Relaxed point defects in CeHf6O9N3 (P1)

Each is one defect in a periodic cell, named by the atoms that it adds and removes. Nearby atoms may have rearranged, and its site needn't be the most stable one. Unless it was free, the lattice is the bulk crystal's, which may come from another functional.

One N vacancy (Ce6Hf36N17O54, net moment 7 μB), relaxed in r2SCAN:
113
Lattice="8.4825 -4.9421 -6.0487 6.4645 -7.4059 6.0996 12.7436 -22.1995 -12.157" pbc="T T T"
O 18.985 -25.16 -14.714
Ce 21.162 -25.996 -14.538
Hf 23.29 -28.88 -14.143
N 23.588 -30.662 -13.153
N 16.118 -24.508 -13.187
Hf 17.819 -25.714 -12.968
Hf 25.278 -31.876 -12.93
Hf 16.703 -19.522 -12.918
O 17.1 -21.67 -12.659
O 20.567 -26.4 -12.216
Hf 19.114 -22.226 -12.156
O 18.815 -24.272 -11.863
O 14.68 -22.652 -11.492
O 22.153 -28.829 -11.411
O 13.551 -16.499 -11.4
Hf 14.077 -18.585 -11.298
N 16.942 -26.017 -11.07
N 24.406 -32.174 -11.028
N 15.79 -19.778 -10.978
O 18.193 -22.255 -10.276
Hf 16.14 -21.742 -10.279
Hf 18.114 -24.607 -9.85
Hf 10.645 -18.42 -9.853
Hf 16.964 -18.383 -9.813
O 20.233 -25.121 -9.647
N 16.21 -23.858 -9.6
O 12.839 -18.87 -9.612
N 23.686 -30.047 -9.507
O 22.279 -28.001 -8.555
O 17.946 -26.392 -8.632
O 14.816 -21.814 -8.644
O 16.882 -20.25 -8.623
O 13.787 -15.748 -8.63
Ce 11.606 -14.915 -8.475
Ce 20.124 -27.23 -8.449
Ce 19.054 -21.051 -8.444
Hf 21.196 -23.947 -8.069
Hf 12.641 -11.621 -8.051
Hf 22.25 -30.124 -8.02
O 18.995 -23.624 -7.961
O 11.483 -17.441 -7.984
O 10.421 -11.293 -7.968
Hf 13.689 -17.792 -7.95
N 21.491 -25.734 -7.11
N 14.038 -19.594 -7.097
N 12.953 -13.423 -7.11
Hf 15.741 -20.786 -6.895
Hf 14.645 -14.61 -6.861
O 16.161 -22.923 -6.735
O 7.572 -10.598 -6.678
O 15.017 -16.769 -6.583
O 11.021 -15.306 -6.152
O 19.553 -27.629 -6.15
Hf 18.092 -23.461 -6.112
O 18.475 -21.475 -6.119
Hf 17.03 -17.312 -6.088
Hf 9.554 -11.148 -6.107
O 9.907 -9.152 -6.115
O 17.838 -25.517 -5.767
O 16.741 -19.355 -5.762
O 9.278 -13.18 -5.809
O 8.173 -7.01 -5.788
O 12.603 -17.74 -5.433
O 11.514 -11.563 -5.386
Hf 13.116 -19.902 -5.192
Hf 12 -13.71 -5.177
N 14.861 -21.098 -4.974
N 13.751 -14.905 -4.96
N 6.292 -8.76 -4.991
O 17.147 -23.483 -4.224
O 16.101 -17.328 -4.191
Hf 14.055 -16.833 -4.2
O 8.595 -11.224 -4.173
Hf 6.564 -10.689 -4.249
O 7.525 -4.973 -4.222
Hf 15.103 -22.997 -4.118
Hf 16.03 -19.695 -3.755
Hf 7.466 -7.348 -3.768
O 10.63 -13.989 -3.585
O 9.585 -7.86 -3.56
O 18.143 -20.203 -3.54
N 14.126 -18.937 -3.508
N 13.023 -12.77 -3.474
N 5.561 -6.601 -3.51
O 12.729 -16.884 -2.558
O 4.166 -4.545 -2.557
O 15.866 -21.499 -2.53
O 14.784 -15.312 -2.543
O 11.628 -10.712 -2.521
O 7.304 -9.105 -2.546
Ce 9.468 -9.961 -2.358
Ce 16.956 -16.148 -2.34
Hf 11.613 -12.844 -1.973
O 9.443 -12.502 -1.883
O 8.344 -6.341 -1.895
N 11.935 -14.637 -1.018
Hf 13.626 -15.849 -0.798
O 12.949 -11.826 -0.576
O 5.511 -5.661 -0.641
O 8.893 -10.366 -0.051
Hf 14.934 -12.363 0
Hf 7.473 -6.193 -0.025
O 7.17 -8.24 0.298
O 10.493 -12.8 0.703
Hf 11.009 -14.951 0.895
Hf 9.919 -8.78 0.924
Hf 2.449 -2.613 0.88
O 6.504 -6.203 1.848
Hf 11.939 -11.902 1.913
Hf 4.457 -5.727 1.912
Hf 6.448 -8.572 2.307
O 8.573 -9.084 2.531
O 7.305 -7.585 4.174
